Relaxed structures: In0.1875Ga0.8125As/In0.3125Al0.625Ga0.0625As0.375P0.625 on In0.375Al0.625As(001)

Each layer is strained to the substrate's lattice, and an alloy is one quasirandom cell.

Bulk In0.3125Al0.625Ga0.0625As0.375P0.625, strained in its (001) plane (10 Al, 6 As, 1 Ga, 5 In and 10 P atoms), relaxed in r2SCAN+rVV10:
32
Lattice="8.235 0 0 0 8.235 0 0 0 10.9842" pbc="T T T"
In 0.026 4.072 0.618
Al 4.088 4.068 0.644
Al 4.13 0.044 0.676
Al 8.22 0.047 0.652
P 2.057 0.096 1.918
P 6.178 0.117 1.942
P 2.147 4.018 2.03
As 6.091 4.017 2.066
Al 2.048 2.021 3.356
Al 6.202 1.977 3.414
In 2.058 6.208 3.368
In 6.184 6.265 3.419
P 0.012 1.943 4.676
As 4.12 2.027 4.776
P 0.021 6.287 4.871
As 4.102 6.189 4.983
In 8.215 4.069 6.14
Al 0.037 0.045 6.164
Al 4.078 0.046 6.247
Al 4.133 4.061 6.216
P 2.05 0.117 7.492
As 6.177 0.018 7.566
As 2.135 4.012 7.611
As 6.097 4.113 7.693
Al 2.077 1.978 8.963
Al 6.154 2.023 9.006
Ga 6.148 6.225 9.023
In 2.081 6.26 8.963
P 0.009 1.941 10.192
P 4.104 2.029 10.298
P 8.149 6.288 10.33
P 4.196 6.197 10.436

A superlattice of the two layers (15 Al, 33 As, 21 Ga, 12 In and 15 P atoms), relaxed in r2SCAN:
96
Lattice="8.235 0 0 0 8.235 0 0 0 33.4319" pbc="T T T"
In 0.019 0.033 0.703
Ga 0.007 4.072 0.678
Ga 4.117 4.068 0.726
Ga 4.107 0.042 0.774
As 2.068 4.087 2.104
As 6.173 4.085 2.096
As 2.152 0.015 2.214
As 6.091 0.017 2.185
Ga 2.101 2.076 3.548
Ga 6.137 2.07 3.538
Ga 2.102 6.146 3.505
Ga 6.135 6.152 3.492
As 8.234 2.058 4.817
As 8.233 6.17 4.784
As 4.121 2.07 4.992
As 4.121 6.159 4.964
Ga 4.12 4.12 6.375
In 8.234 4.123 6.382
In 0 8.224 6.38
Ga 4.119 8.229 6.382
As 2.167 4.119 7.844
As 6.069 4.119 7.845
As 2.154 8.231 7.872
As 6.082 8.232 7.873
Ga 2.113 2.076 9.23
Ga 6.122 2.077 9.229
Ga 2.114 6.158 9.228
Ga 6.121 6.157 9.227
As 8.234 2.149 10.532
As 8.234 6.085 10.52
As 4.119 2.066 10.678
As 4.119 6.167 10.669
Ga 0 4.125 12.006
Ga 4.12 8.228 12.027
In 8.228 8.228 12.015
Ga 4.117 4.124 12.064
As 2.05 4.131 13.43
As 6.184 4.132 13.434
As 2.161 8.225 13.469
As 6.07 8.224 13.489
Ga 2.094 2.058 14.795
Ga 6.138 2.067 14.81
Ga 2.094 6.182 14.847
Ga 6.137 6.173 14.865
As 0.005 1.961 16.097
As 4.108 2.089 16.229
As 0.008 6.281 16.178
As 4.105 6.159 16.311
Al 0.006 0.043 17.615
Al 4.112 0.044 17.62
In 0.038 4.088 17.593
Al 4.071 4.085 17.675
P 2.061 0.108 18.9
P 6.176 0.106 18.884
P 2.132 4.018 19.046
As 6.102 4.033 19.049
Al 2.044 2.021 20.353
Al 6.203 1.972 20.371
In 2.056 6.219 20.36
In 6.184 6.277 20.404
P 0.002 1.939 21.655
As 4.128 2.026 21.752
P 0.017 6.292 21.858
As 4.104 6.193 21.968
Al 0.033 0.048 23.145
In 8.21 4.068 23.122
Al 4.08 0.05 23.227
Al 4.135 4.06 23.196
As 6.177 0.02 24.544
P 2.049 0.119 24.464
As 2.137 4.012 24.592
As 6.094 4.113 24.68
Al 2.076 1.971 25.939
In 2.08 6.268 25.942
Al 6.153 2.017 25.986
Ga 6.148 6.234 26.003
P 0.01 1.935 27.168
P 4.102 2.011 27.274
P 8.148 6.296 27.312
P 4.195 6.216 27.417
Al 8.219 0.052 28.626
In 0.028 4.07 28.569
Al 4.084 4.067 28.563
Al 4.132 0.05 28.678
P 2.038 0.097 29.916
P 6.199 0.12 29.951
P 2.164 4.017 29.952
As 6.07 4.002 29.978
Al 2.042 2.058 31.314
In 2.056 6.174 31.327
Al 6.207 2.02 31.39
In 6.193 6.215 31.363
P 0.023 2.144 32.648
As 4.107 2.029 32.732
P 0.016 6.075 32.821
As 4.113 6.196 32.914
